Relaxed surfaces of NiGaCrO4 (P4122)

Miller indices refer to the conventional cell with roughly a = 5.9 Å, c = 8.3 Å. A slab's termination, or an adsorbate's site, needn't be the most stable one. Unless it was free, the lattice is the bulk crystal's, which may come from another functional.

A (110) slab (16 Cr, 16 Ga, 16 Ni and 64 O atoms), relaxed in r2SCAN+U:
112
Lattice="8.2583 0 0 0 8.2789 0 0 0 30.8434" pbc="T T F"
O 7.713 5.101 7.89
Ga 5.895 4.634 7.995
O 6.24 2.897 8.133
O 2.009 3.169 8.056
O 4.23 5.301 8.058
O 4.183 0.927 8.16
Ni 0.065 3.036 8.193
Ni 2.166 5.055 8.187
O 6.082 7.333 8.151
Cr 6.166 0.966 8.276
O 8.069 1.07 8.296
O 2.228 7.002 8.266
Cr 4.111 7.295 8.27
Ga 3.053 2.073 9.077
Ga 7.335 6.412 9.147
O 2.011 0.958 10.209
O 6.258 1.008 10.2
Cr 0.03 1.054 10.199
O 8.23 3.036 10.223
Ni 4.097 5.141 10.228
O 2.062 5.225 10.207
O 6.179 5.158 10.175
Cr 2.085 7.226 10.185
O 4.079 7.197 10.188
Ni 6.2 3.046 10.254
O 4.143 3.109 10.281
O 0.12 7.333 10.275
Ga 1.032 4.12 11.271
Ga 5.153 8.258 11.3
O 0.022 1.009 12.222
Cr 6.19 5.157 12.248
O 2.07 7.251 12.211
Ni 2.068 1.008 12.288
O 4.122 1.105 12.322
Cr 4.12 3.078 12.269
O 6.117 3.158 12.285
O 4.199 5.085 12.275
O 6.211 7.125 12.302
Ni 0.021 7.254 12.324
O 2.137 3.083 12.368
O 8.176 5.172 12.352
Ga 7.239 2.053 13.328
Ga 3.094 6.199 13.326
O 2.073 1.11 14.349
O 4.053 3.083 14.28
O 6.263 5.162 14.251
Ni 6.198 7.238 14.345
Ni 4.128 1.01 14.356
O 6.192 1.002 14.441
Cr 2.064 3.084 14.37
O 0.072 3.17 14.368
O 1.989 5.091 14.362
Cr 8.256 5.172 14.359
O 8.256 7.15 14.358
O 4.143 7.244 14.446
Ga 5.162 4.126 15.377
Ga 1.04 8.269 15.407
O 2.057 3.105 16.349
O 0.009 5.143 16.335
O 4.204 0.945 16.425
Cr 6.196 1.025 16.417
O 6.204 3.001 16.425
Ni 0 3.1 16.437
Ni 2.07 5.151 16.431
O 4.128 5.24 16.436
Cr 4.131 7.216 16.422
O 6.122 7.302 16.415
O 8.189 1.025 16.524
O 2.141 7.225 16.511
Ga 3.107 2.06 17.463
Ga 7.22 6.192 17.454
O 6.277 1.03 18.425
O 4.057 7.221 18.424
Cr 0.005 1.023 18.525
O 1.994 0.951 18.512
O 8.249 2.993 18.481
Ni 6.178 3.113 18.459
Ni 4.133 5.147 18.498
O 2.08 5.253 18.464
Cr 2.074 7.223 18.525
O 0.076 7.304 18.501
O 4.13 3.111 18.581
O 6.18 5.147 18.554
Ga 1.05 4.12 19.484
Ga 5.171 8.255 19.515
O 6.076 3.186 20.507
O 2.057 7.247 20.515
Ni 8.256 7.185 20.534
O 0.021 1.016 20.595
Ni 2.102 1.002 20.555
O 4.142 1.08 20.582
O 2.119 3.056 20.602
Cr 4.112 3.08 20.604
O 4.184 5.09 20.577
O 8.199 5.147 20.578
Cr 6.167 5.185 20.581
O 6.23 7.167 20.562
Ga 7.134 2.267 21.624
Ga 3.15 6.212 21.712
O 3.966 2.86 22.526
Cr 2.089 3.162 22.52
Cr 0.035 5.112 22.502
O 6.383 5.216 22.476
Ni 4.035 0.917 22.599
O 0.116 3.199 22.626
O 2.016 5.071 22.63
Ni 6.135 7.179 22.598
O 1.965 1.162 22.729
O 8.211 7.037 22.666
O 4.192 7.309 22.734
Ga 0.304 0.494 22.807
O 6.749 0.966 22.891

A (110) slab (16 Cr, 16 Ga, 16 Ni and 64 O atoms, net moment 1.9 μB), relaxed in r2SCAN+U with the first 52 atoms held:
112
Lattice="8.2583 0 0 0 8.2789 0 0 0 29.8806" pbc="T T F"
O 8.254 3.025 11.339
Ni 6.194 3.116 11.342
Ni 4.129 5.161 11.343
O 2.073 5.263 11.34
O 1.99 0.965 11.363
Cr 8.256 1.046 11.359
O 4.137 3.12 11.444
O 6.189 5.159 11.435
Cr 2.063 7.24 11.366
O 0.071 7.319 11.361
Ga 1.034 4.142 12.392
Ga 5.164 8.277 12.387
O 0.008 1.02 13.335
O 2.06 7.26 13.345
Ni 2.065 1.023 13.438
O 4.125 1.115 13.44
Cr 4.127 3.093 13.42
O 6.119 3.174 13.417
O 4.2 5.099 13.418
Cr 6.192 5.179 13.413
O 6.202 7.155 13.44
Ni 0 7.257 13.436
O 2.135 3.098 13.5
O 8.184 5.182 13.494
Ga 7.228 2.072 14.457
Ga 3.099 6.206 14.462
O 4.055 3.097 15.425
O 6.265 5.181 15.419
Ni 4.129 1.022 15.483
O 2.073 1.124 15.479
Cr 2.063 3.1 15.506
O 0.071 3.18 15.501
O 1.99 5.105 15.502
Cr 8.256 5.186 15.499
O 8.254 7.164 15.479
Ni 6.194 7.256 15.481
O 6.189 1.019 15.574
O 4.137 7.259 15.583
Ga 1.034 0.002 16.532
Ga 5.164 4.137 16.526
O 2.06 3.12 17.484
O 0.008 5.159 17.475
O 4.2 0.959 17.558
Cr 6.192 1.039 17.553
O 8.184 1.043 17.633
O 6.202 3.015 17.579
Ni 0 3.118 17.576
Ni 2.065 5.163 17.577
O 4.125 5.254 17.58
O 2.135 7.238 17.639
Cr 4.127 7.233 17.56
O 6.119 7.313 17.556
O 3.984 2.989 7.246
O 6.299 5.276 7.213
O 8.148 7.136 7.24
Ni 4.095 1.057 7.336
O 2.15 1.168 7.26
O 0.227 3.198 7.267
O 1.97 4.932 7.258
Cr 8.255 5.166 7.342
Ni 6.213 7.216 7.332
O 4.325 7.45 7.344
O 6.017 0.854 7.408
Cr 2.037 3.138 7.378
Ga 5.158 4.142 8.159
Ga 1.025 8.276 8.173
O 0.028 5.143 9.248
Cr 6.187 1.037 9.257
O 8.17 1.026 9.339
O 6.189 2.999 9.276
O 2.046 3.124 9.263
Ni 8.235 3.093 9.291
Ni 2.092 5.182 9.291
O 4.136 5.261 9.284
O 2.136 7.249 9.337
Cr 4.133 7.234 9.295
O 4.211 0.956 9.359
O 6.119 7.322 9.356
Ga 7.235 6.207 10.342
Ga 3.104 2.061 10.355
O 6.271 1.05 11.286
O 4.045 7.225 11.308
Ga 3.091 2.057 18.582
Ga 7.236 6.223 18.578
O 1.994 0.968 19.627
O 6.26 1.029 19.567
Cr 8.253 1.044 19.648
O 8.253 3.016 19.61
Ni 6.21 3.097 19.633
Ni 4.127 5.166 19.612
O 2.08 5.274 19.649
Cr 2.063 7.243 19.64
O 4.05 7.232 19.577
O 0.076 7.317 19.617
O 4.146 3.129 19.682
O 6.182 5.154 19.68
Ga 1.005 4.117 20.709
Ga 5.165 8.274 20.726
O 0.071 0.987 21.605
Cr 4.121 3.04 21.584
Cr 6.26 5.196 21.585
Ni 8.192 7.24 21.646
O 2.007 7.322 21.642
Ni 2.095 1.113 21.654
O 4.097 1.131 21.717
O 6.102 3.204 21.695
O 4.238 5.05 21.727
O 8.177 5.221 21.74
O 6.211 7.129 21.721
O 2.187 3.134 21.764
Ga 2.8 5.905 22.529
Ga 7.273 2.047 22.935

A (001) slab (16 Cr, 16 Ga, 16 Ni and 64 O atoms), relaxed in r2SCAN+U:
112
Lattice="8.2789 0 0 0 8.2789 0 0 0 30.7967" pbc="T T F"
O 4.736 7.329 7.962
Ga 2.792 7.597 8.022
O 1.038 3.216 8.107
O 2.968 5.228 8.116
O 1.048 7.118 8.076
O 7.086 0.969 8.162
O 3.128 1.107 8.231
O 4.984 2.937 8.232
Ni 3.032 3.163 8.217
Ni 7.26 7.318 8.22
Cr 5.166 1.116 8.26
Cr 0.978 5.11 8.27
O 7.366 5.377 8.289
Ga 8.252 2.078 9.081
Ga 4.31 5.944 9.137
O 1.084 1.012 10.219
O 5.054 1 10.188
Cr 3.053 1.082 10.247
Ni 5.164 3.078 10.217
O 0.972 5.207 10.192
Cr 7.257 5.163 10.207
O 7.215 7.168 10.238
Ni 0.962 7.263 10.249
O 3.06 7.3 10.165
O 3.092 3.039 10.266
O 7.241 3.159 10.288
O 5.306 5.087 10.316
Ga 2.041 4.134 11.3
Ga 6.182 8.274 11.29
O 3.064 0.954 12.22
O 7.224 5.083 12.236
Ni 0.988 1.018 12.284
O 7.235 1.112 12.317
O 5.239 3.098 12.3
Cr 7.214 3.088 12.282
Ni 5.156 5.137 12.333
O 3.106 5.266 12.306
Cr 3.063 7.231 12.258
O 1.088 7.25 12.286
O 0.937 3.086 12.379
O 5.065 7.22 12.362
Ga 4.115 2.055 13.332
Ga 8.252 6.189 13.334
O 7.291 3.085 14.291
O 3.144 7.231 14.253
O 5.154 0.944 14.429
Ni 7.232 1.011 14.363
O 0.996 1.104 14.355
Cr 1.013 3.082 14.363
O 2.992 3.111 14.364
O 1.021 5.091 14.437
Ni 3.092 5.155 14.361
O 5.134 5.243 14.375
Cr 5.152 7.22 14.354
O 7.129 7.246 14.367
Ga 6.196 4.122 15.406
Ga 2.051 8.265 15.39
O 5.16 7.301 16.342
Cr 5.163 1.024 16.421
O 7.141 0.999 16.418
O 5.134 2.998 16.434
Ni 3.095 3.103 16.421
O 1.022 3.166 16.351
O 2.995 5.149 16.417
Cr 1.019 5.171 16.428
O 1.003 7.146 16.441
Ni 7.237 7.238 16.425
O 3.159 1.027 16.497
O 7.296 5.168 16.516
Ga 8.261 2.057 17.443
Ga 4.117 6.203 17.444
O 5.092 1.019 18.412
O 0.933 5.181 18.422
O 1.109 1.016 18.488
Cr 3.088 1.039 18.498
O 3.089 3.017 18.478
Ni 5.131 3.093 18.492
O 7.207 3.153 18.542
O 5.228 5.139 18.479
Cr 7.208 5.166 18.518
O 7.248 7.14 18.479
Ni 1.003 7.249 18.513
O 3.088 7.315 18.551
Ga 2.041 4.149 19.503
Ga 6.211 8.26 19.507
O 3.098 0.969 20.499
Ni 1.015 1.056 20.529
Cr 7.183 3.053 20.525
O 7.122 5.011 20.507
Ni 5.096 5.121 20.521
O 3.093 5.25 20.542
Cr 3.109 7.242 20.54
O 7.241 1.089 20.558
O 0.939 3.102 20.615
O 5.212 3.078 20.555
O 5.114 7.225 20.627
O 1.177 7.332 20.58
Ga 4.134 2.042 21.681
Ga 7.214 5.187 22.423
Ga 0.952 7.232 22.431
Cr 1.074 3.055 22.519
O 7.387 3.198 22.521
Ni 3.138 5.065 22.544
O 3.076 7.069 22.529
Cr 5.144 7.298 22.537
O 0.826 0.997 22.622
Ni 7.119 1.056 22.569
O 2.975 3.127 22.64
O 5.275 5.359 22.623
O 5.182 0.923 22.712
O 0.879 5.232 22.79
O 7.254 7.148 22.753

A (111) slab (24 Cr, 24 Ga, 24 Ni and 96 O atoms, net moment 4 μB), relaxed in r2SCAN+U:
168
Lattice="8.2789 0 0 0 18.4754 0 0 0 26.4524" pbc="T T F"
O 7.442 15.327 7.088
Ni 1.043 15.456 7.409
O 5.062 8.138 8.011
O 2.981 12.519 8.03
Ga 6.606 14.053 8.01
O 1.025 17.218 8.036
O 7.264 3.401 8.113
Ni 7.31 17.093 8.139
O 7.38 12.435 8.17
O 1.236 7.91 8.309
Ni 3.254 7.892 8.264
Ni 1.046 12.496 8.293
O 5.336 17.187 8.307
Ga 3.871 11.221 8.905
Cr 3.089 14.312 8.939
O 7.154 0.471 9.036
Ga 8.015 2.049 8.964
O 1.087 14.331 9.035
O 5.122 14.367 9.01
O 3.222 0.531 9.131
Cr 7.099 4.9 9.09
O 5.351 5.187 9.121
O 2.948 9.708 9.094
Cr 5.149 0.388 9.168
O 0.677 5.157 9.185
Cr 0.962 9.534 9.169
O 7.348 9.696 9.163
Ga 6.148 8.267 9.407
Ga 2.092 17.569 9.475
O 7.266 6.821 9.927
Cr 0.989 6.876 9.938
Cr 7.248 11.466 9.924
O 3.18 16.082 9.895
Cr 5.179 16.163 9.93
O 5.086 2.178 10.001
O 1.191 2.299 9.993
O 3.004 6.886 10.005
O 0.962 11.448 9.958
O 5.272 11.541 9.979
O 7.186 16.132 9.951
Cr 3.181 2.204 10.073
Ga 4.158 5.53 10.447
Ga 0.009 14.763 10.527
O 7.227 4.107 10.831
O 3.134 13.354 10.838
O 3.121 4.016 10.923
Ni 1.037 4.181 10.897
O 1.063 8.719 10.889
Ni 3.116 8.713 10.934
O 7.236 13.267 10.903
Ni 5.16 13.378 10.917
O 5.202 17.945 10.855
Ni 7.279 17.971 10.892
O 5.145 8.714 11.012
O 1.029 17.971 10.982
Ga 6.135 2.723 11.415
Ga 2.056 11.982 11.428
O 5.159 15.243 11.729
Ni 1.028 1.368 11.825
O 3.107 1.456 11.838
O 0.985 6.001 11.794
Ni 7.242 6 11.82
Ni 5.165 10.586 11.823
O 7.229 10.706 11.795
Ni 3.13 15.196 11.809
O 7.26 1.312 11.892
O 3.115 10.542 11.918
O 1.075 15.249 11.938
O 5.18 6 11.971
Ga 8.256 9.223 12.323
Ga 4.149 18.422 12.343
O 1.123 3.207 12.736
Cr 5.188 7.827 12.744
O 5.244 12.441 12.731
Cr 1.052 17.059 12.745
Cr 3.09 3.235 12.78
O 5.086 3.27 12.843
O 7.161 7.815 12.802
O 3.174 7.883 12.831
Cr 7.219 12.448 12.755
O 0.939 12.505 12.815
O 3.024 17.041 12.78
O 7.313 17.121 12.773
Ga 2.036 6.449 13.234
Ga 6.173 15.672 13.228
O 0.953 0.372 13.614
O 5.085 9.61 13.647
O 7.309 14.234 13.629
O 5.27 0.443 13.724
Cr 7.236 0.411 13.672
O 3.169 4.995 13.686
Cr 5.186 5.055 13.719
O 7.158 5.083 13.68
O 1.112 9.683 13.732
Cr 3.085 9.676 13.697
Cr 1.041 14.288 13.719
O 3.011 14.31 13.66
Ga 0.007 3.702 14.121
Ga 4.112 12.905 14.138
O 5.215 6.867 14.525
O 7.252 11.583 14.536
O 1.041 16.115 14.492
O 7.251 2.19 14.615
O 3.122 2.34 14.558
Ni 5.169 2.278 14.634
Ni 7.271 6.927 14.647
Ni 1.023 11.536 14.641
Ni 3.103 16.121 14.642
O 1.021 6.878 14.735
O 3.089 11.415 14.662
O 5.123 16.121 14.667
Ga 1.997 0.929 15.043
Ga 6.19 10.147 15.037
O 5.172 4.148 15.486
Ni 1.018 8.745 15.541
O 3.092 8.858 15.548
O 1.005 13.406 15.459
Ni 7.251 13.408 15.525
O 7.261 18.106 15.525
Ni 3.142 4.149 15.569
O 1.068 4.169 15.608
O 7.272 8.772 15.624
O 5.202 13.404 15.571
Ni 5.174 17.946 15.565
O 3.091 18.023 15.63
Ga 4.135 7.362 15.921
Ga 0.016 16.593 16.011
Cr 7.319 1.443 16.381
O 5.329 1.35 16.468
O 0.946 1.468 16.457
Cr 1.045 5.95 16.529
O 3.052 5.991 16.514
O 7.325 6.027 16.547
O 1.122 10.579 16.487
Cr 3.101 10.656 16.535
O 5.092 10.667 16.51
Cr 5.131 15.246 16.533
O 7.145 15.238 16.457
O 3.128 15.301 16.535
Ga 6.234 4.547 16.995
Ga 2.003 13.856 17.06
O 7.362 3.108 17.333
Cr 1.009 3.257 17.3
O 3.2 12.423 17.301
Cr 5.094 12.596 17.29
O 1.21 16.943 17.335
O 4.828 16.961 17.272
O 3.02 3.175 17.42
O 0.968 7.746 17.447
O 5.237 7.813 17.403
O 7.082 12.409 17.366
Cr 2.956 17.22 17.362
Ga 3.875 1.595 17.498
Cr 7.212 7.79 17.5
Ga 7.992 10.888 17.554
O 1.199 4.926 18.157
Ni 5.171 9.62 18.183
O 5.379 14.215 18.16
Ni 7.391 14.235 18.197
O 3.13 0.239 18.346
Ni 3.179 5.033 18.328
O 3.229 9.672 18.287
O 5.177 4.919 18.433
O 7.106 9.585 18.429
Ga 2.438 8.06 18.468
O 0.921 14.001 18.456
Ni 5.182 6.709 18.973
O 3.282 6.795 19.384

A (112) slab (16 Cr, 16 Ga, 16 Ni and 64 O atoms), relaxed in r2SCAN+U:
112
Lattice="8.2789 0 0 0 11.6936 0 0 0 26.1019" pbc="T T F"
O 5.105 11.169 7.13
O 5.275 7.891 7.188
O 0.747 8.078 7.29
Ni 3.278 10.943 7.293
Cr 7.066 8.084 7.356
O 1.255 10.984 7.351
O 2.982 3.718 8.643
O 7.331 6.615 8.583
Ni 1.114 6.714 8.647
Ga 4.127 7.971 8.576
Cr 1.045 9.477 8.557
O 3.035 9.479 8.647
O 7.286 9.485 8.621
Ga 6.131 11.02 8.558
Cr 0.983 0.55 8.687
O 2.978 0.716 8.664
O 7.369 3.595 8.679
O 3.045 6.502 8.716
O 7.36 0.718 8.754
Ni 1.043 3.655 8.833
Ga 3.864 2.214 9.035
Ga 6.492 5.107 9.029
Cr 3.086 5.143 10.045
O 0.972 2.11 10.058
Cr 7.26 2.139 10.052
O 5.281 2.192 10.134
O 1.093 5.155 10.09
O 0.983 8.102 10.088
Ni 7.262 8.078 10.148
O 1.079 10.934 10.064
Ni 3.128 10.901 10.11
O 5.096 5.129 10.173
O 5.196 8.013 10.221
O 5.153 10.902 10.207
O 7.244 3.541 11.547
O 3.118 3.682 11.483
O 3.173 6.49 11.544
O 7.152 6.563 11.548
Cr 5.186 9.485 11.549
O 3.124 0.652 11.633
Ni 5.176 0.705 11.579
O 7.242 0.828 11.577
Ga 2.053 2.167 11.623
Ni 5.163 3.629 11.625
Ga 0.013 5.102 11.626
Cr 5.167 6.568 11.587
Ga 2.069 8.014 11.565
O 3.181 9.522 11.648
O 7.161 9.479 11.626
Ga 8.274 10.953 11.581
O 5.202 8.011 12.936
O 5.253 2.172 13.028
Cr 7.23 2.174 13.043
Ni 3.122 5.077 13.041
O 5.16 5.154 12.985
Cr 3.098 10.939 13.042
O 5.093 10.889 12.983
O 0.947 2.216 13.109
O 1.021 7.952 13.114
Ni 7.262 8.031 13.055
O 1.123 10.94 13.067
O 1.06 5.091 13.153
O 7.316 3.584 14.441
O 3.104 0.59 14.509
Ni 1.036 0.709 14.516
O 7.262 0.77 14.453
Ga 4.131 2.162 14.514
Cr 1.039 3.618 14.545
O 3.013 3.635 14.473
Ga 6.208 5.094 14.531
Cr 1.035 6.533 14.503
O 3.019 6.549 14.549
O 7.32 6.614 14.547
Ga 4.155 8.012 14.462
Ni 1.025 9.481 14.466
O 3.105 9.571 14.538
Ga 6.192 10.945 14.474
O 7.259 9.431 14.61
O 1.014 2.202 15.894
Ni 3.127 5.036 15.95
O 1.06 5.089 15.872
O 0.962 7.974 15.918
O 5.218 2.177 16.029
Ni 7.264 2.209 15.979
O 5.124 5.007 16.01
O 5.24 7.959 15.992
Cr 7.232 7.962 16.044
O 1.139 10.915 15.962
Cr 3.12 10.973 16.035
O 5.107 10.991 16.039
Ga 2.356 8.002 17.06
Ga 8 10.896 17.06
O 3.216 0.694 17.339
Ni 5.184 9.436 17.263
O 7.112 0.701 17.422
Cr 5.117 0.871 17.405
O 7.177 3.631 17.448
Ni 5.264 6.401 17.448
O 7.19 6.609 17.37
O 7.123 9.388 17.449
O 3.233 9.513 17.409
Ga 1.987 2.084 17.542
O 3.147 3.616 17.476
Cr 5.184 3.626 17.544
Ga 8.268 5.134 17.515
O 3.201 6.5 17.518
Cr 2.927 5.028 18.728
O 5.396 2.125 18.75
Ni 7.413 2.168 18.801
O 4.899 5.032 18.792
O 1.138 5.218 18.902
O 0.96 1.926 18.968
